Relaxed surfaces of Li2Er2B2SeO10 (P21/c)

Miller indices refer to the conventional cell with roughly a = 5.8 Å, b = 9.6 Å, c = 6.6 Å, beta = 103.3°. A slab's termination, or an adsorbate's site, needn't be the most stable one. Unless it was free, the lattice is the bulk crystal's, which may come from another functional.

A (100) slab (8 B, 8 Er, 8 Li, 40 O and 4 Se atoms), relaxed in r2SCAN:
68
Lattice="6.6063 0 0 0 9.6521 0 0 0 26.7055" pbc="T T F"
O 1.389 6.554 7.482
Li 3.266 6.779 7.466
Li 6.569 7.699 7.466
O 4.693 7.924 7.482
B 1.429 5.671 8.467
B 4.732 8.807 8.467
O 2.764 5.208 8.781
O 6.067 9.271 8.781
O 0.375 5.188 9.204
O 3.679 9.291 9.204
O 1.11 1.23 9.847
O 4.413 3.597 9.847
Er 3.314 1.602 10.092
Er 0.011 3.224 10.092
O 4.461 6.16 10.416
O 1.158 8.319 10.416
Se 3.3 4.849 10.475
Se 6.603 9.629 10.475
O 5.445 1.34 10.703
O 2.142 3.487 10.703
Er 6.569 6.473 11.103
Er 3.266 8.005 11.103
O 2.169 5.985 11.206
O 5.472 8.493 11.206
O 2.902 0.527 11.901
O 6.206 4.3 11.901
O 0.526 0.381 12.311
O 3.829 4.445 12.311
B 1.78 0.969 12.579
B 5.083 3.857 12.579
Li 5.297 1.075 12.899
Li 1.994 3.751 12.899
O 0.161 6.794 13.233
O 3.464 7.684 13.233
O 1.845 1.968 13.473
O 5.148 2.858 13.473
Li 3.315 5.901 13.807
Li 0.012 8.577 13.807
B 0.226 5.795 14.126
B 3.529 8.683 14.126
O 1.48 5.208 14.395
O 4.784 9.271 14.395
O 5.71 5.353 14.804
O 2.407 9.126 14.804
O 6.443 1.159 15.499
O 3.14 3.667 15.499
Er 2.044 1.647 15.603
Er 5.347 3.179 15.603
O 3.168 6.166 16.003
O 6.471 8.313 16.003
Se 5.313 0.023 16.23
Se 2.009 4.803 16.23
O 4.151 1.334 16.289
O 0.848 3.493 16.289
Er 5.298 6.428 16.613
Er 1.995 8.05 16.613
O 0.896 6.056 16.858
O 4.199 8.423 16.858
O 1.631 0.361 17.502
O 4.934 4.465 17.502
O 5.849 0.381 17.924
O 2.546 4.445 17.924
B 0.577 0.845 18.238
B 3.88 3.981 18.238
O 0.617 1.728 19.224
Li 5.347 1.953 19.24
Li 2.044 2.873 19.24
O 3.92 3.098 19.224

A (001) slab (8 B, 8 Er, 8 Li, 40 O and 4 Se atoms), relaxed in r2SCAN with the first 34 atoms held:
68
Lattice="5.7905 0 0 0 9.6521 0 0 0 29.5031" pbc="T T F"
O 5.479 6.177 12.062
B 1.539 8.68 12.148
O 0.18 3.67 12.194
O 3.453 4.475 12.205
Li 1.794 5.89 12.244
O 2.402 7.677 12.379
Er 4.431 8.016 13.045
Se 5.051 4.826 13.142
O 0.64 9.132 13.08
O 3.67 0.52 13.204
Er 5.67 1.636 13.239
O 1.909 1.975 13.905
Li 2.517 3.762 14.04
B 2.772 0.972 14.136
O 0.857 5.177 14.078
O 4.13 5.982 14.089
O 4.623 3.475 14.222
O 4.739 8.301 15.281
O 2.713 0.351 15.425
O 5.231 1.156 15.414
B 0.799 5.798 15.367
Li 1.054 8.589 15.463
O 1.662 6.801 15.598
O 5.691 5.346 16.299
Er 3.691 6.462 16.264
Se 4.311 0 16.361
O 2.931 4.306 16.424
Er 4.93 3.19 16.458
O 1.169 2.851 17.124
Li 1.777 1.064 17.259
O 3.391 8.496 17.309
O 0.118 9.301 17.298
O 3.883 1.351 17.442
B 2.032 3.854 17.355
O 1.858 4.221 8.301
O 0.425 1.069 8.789
O 3.136 6.304 8.843
B 2.143 5.342 8.978
O 0.386 8.197 8.98
Li 2.229 7.875 9.211
Er 0.742 3.221 9.876
Er 5.044 6.383 9.854
Se 0.082 9.596 9.958
O 4.504 4.179 10.053
O 1.264 5.551 10.087
O 4.585 8.635 10.735
O 2.693 2.74 10.787
B 3.572 3.753 10.947
O 1.637 9.289 10.855
O 5.417 1.29 11.048
Li 3.353 1.025 11.214
Li 0.218 5.851 18.289
O 3.945 6.116 18.456
O 1.934 4.463 18.648
B 5.79 8.579 18.556
O 0.878 7.566 18.716
O 4.776 3.809 18.768
O 2.307 0.725 19.416
Se 3.489 4.77 19.545
O 4.857 9.005 19.45
Er 4.317 1.557 19.649
Er 2.829 8.047 19.628
Li 1.342 3.049 20.292
B 1.428 0.516 20.525
O 3.185 3.371 20.523
O 0.434 1.478 20.66
O 3.146 5.895 20.715
O 1.713 9.047 21.203

A (010) slab (8 B, 8 Er, 8 Li, 40 O and 4 Se atoms), relaxed in r2SCAN:
68
Lattice="5.7905 0 0 -1.4798 6.4384 0 0 0 33.7082" pbc="T T F"
O 1.634 5.859 7.649
Er 3.607 6.334 8.198
O -0.324 2.075 8.282
O 4.067 4.216 8.502
B 0.778 5.496 8.61
Li 1.612 2.086 8.949
O -0.12 6.411 9.137
O 0.845 4.181 9.155
Se 5.046 3.234 9.518
O 3.436 2.269 9.994
O 4.406 0.06 10.228
B 3.508 1.023 10.658
O 0.242 2.284 10.71
Li 2.576 4.088 10.67
O 4.669 4.293 10.964
Er 0.644 0.079 11.314
O 2.653 0.789 11.662
O 1.932 3.988 12.452
Er -0.094 3.303 12.764
O 5.384 1.073 13.095
O -0.536 5.474 13.314
Li 3.286 0.966 13.442
B 2.794 4.203 13.459
O 3.687 3.26 13.904
O 2.738 5.486 14.096
Se -1.465 6.428 14.457
O 1.603 0.934 14.81
O 0.651 3.16 14.954
B 1.544 2.23 15.417
Li 1.07 5.496 15.498
O 4.87 0.941 15.593
O -1.042 5.356 15.811
Er 4.441 3.121 16.067
O 2.41 2.467 16.416
O 1.671 5.686 17.292
Er 3.701 6.34 17.641
O -0.302 2.136 17.897
O 4.13 4.16 18.115
Li 1.81 2.277 18.211
B 0.804 5.449 18.291
O -0.089 6.379 18.754
O 0.863 4.153 18.898
Se -0.725 3.209 19.252
O 3.478 2.267 19.612
O 4.427 0.041 19.804
B 3.534 0.984 20.249
Li 2.546 4.185 20.266
O 0.204 2.255 20.394
O 4.644 4.292 20.613
Er 0.646 0.084 20.944
O 2.672 0.769 21.256
O 1.914 4.008 22.046
Er -0.096 3.298 22.395
O 5.409 1.074 22.745
Li 3.316 0.869 23.038
O -0.498 5.503 22.998
B 2.768 4.242 23.051
O 3.666 3.279 23.48
O 2.696 5.488 23.714
Se 5.786 0.014 24.191
O 1.585 0.962 24.553
O 0.619 3.191 24.572
Li 0.873 5.305 24.759
B 1.518 2.276 25.098
O 4.807 0.997 25.206
O -1.063 5.294 25.426
Er 4.346 3.115 25.51
O 2.373 2.64 26.059

A (021) slab (12 B, 12 Er, 12 Li, 60 O and 6 Se atoms), relaxed in r2SCAN with the first 40 atoms held:
102
Lattice="5.7905 0 0 -2.9596 16.0927 0 0 0 28.2487" pbc="T T F"
O 3.883 6.826 11.911
O -1.579 13.46 11.891
Li 1.777 6.508 12.031
O 3.143 10.677 12.142
Se 4.311 5.152 12.344
O 2.519 15.72 12.546
Li 1.054 3.796 12.657
O 4.739 3.477 12.777
O 1.451 12.936 12.798
Li -1.165 15.694 12.885
Er -1.6 8.787 13.024
O 0.118 5.691 13.187
O 0.429 9.523 13.152
Er 3.45 12.294 13.712
B 0.552 13.41 13.718
O 3.391 5.217 13.837
O 4.13 1.133 13.918
O 2.191 8.09 13.896
O 0.494 14.814 13.994
B 1.292 9.106 14.093
O 1.662 2.831 14.168
Se 2.091 15.774 14.275
O -0.311 12.624 14.382
B 0.059 6.349 14.457
O 0.857 0.641 14.556
O 3.011 14.323 14.632
O -0.839 7.366 14.654
O 3.751 10.239 14.713
B 0.799 2.045 14.832
Er 3.691 3.161 14.838
O 0.922 5.933 15.398
O 1.234 9.765 15.363
Er 2.951 6.669 15.526
Li -0.443 15.854 15.664
O -0.1 2.519 15.752
O 2.403 11.978 15.773
Li 0.297 11.66 15.893
O 1.663 15.828 16.004
Se 2.831 10.304 16.206
O 3.999 4.779 16.408
O -2.388 15.477 7.645
O 0.734 15.671 7.634
O 4.999 1.829 7.939
Li 3.102 5.743 8.149
Se 5.077 0.177 8.215
Li 3.083 2.314 8.434
O -0.819 5.397 8.384
Li -0.798 15.718 8.69
O 3.063 7.535 8.973
O 2.14 4.351 9.134
O 1.725 1.414 9.211
Er 0.053 3.61 9.208
Er -0.788 6.956 9.801
B 2.21 8.2 9.76
O 2.247 9.644 9.944
O 2.84 12.036 9.869
O 2.116 16.048 9.917
O 3.837 3.013 10.098
B 2.918 4.012 10.19
O 0.18 13.818 10.32
O 1.18 7.647 10.454
Se 3.609 10.694 10.52
B 1.627 1.483 10.567
O -1.158 9.273 10.64
O -0.609 11.606 10.671
O -0.463 5.086 10.928
B -0.673 13.018 10.95
Er 2.18 14.006 10.992
O 0.671 2.379 11.068
Li 0.669 10.004 11.206
O 2.429 0.782 11.435
O 2.742 4.679 11.435
Er 4.47 1.507 11.685
O 2.892 2.025 16.676
O 3.244 8.615 16.671
Li -0.379 8.952 16.68
Er 2.781 14.004 16.97
O -1.399 10.808 17.13
Li 0.654 5.338 17.283
O -0.978 14.795 17.271
Er 4.809 1.356 17.6
B 1.927 2.444 17.577
O 1.789 10.331 17.625
O 0.739 13.184 17.751
B 0.244 14.497 17.821
O 1.917 3.865 17.867
O 2.514 6.176 17.924
Se 3.511 4.738 18.026
O 1.026 1.677 18.168
O 0.208 7.81 18.158
O 1.201 15.403 18.3
B -1.488 11.501 18.401
O 3.365 12.475 18.543
O -0.865 5.782 18.561
O 4.234 3.419 18.743
Er 2.21 8.394 18.744
B -0.813 7.193 18.816
Er 1.442 11.634 19.293
O -0.658 11.071 19.376
O 4.124 7.837 19.624
O 2.278 9.94 20.189
Li -1.63 9.659 20.355
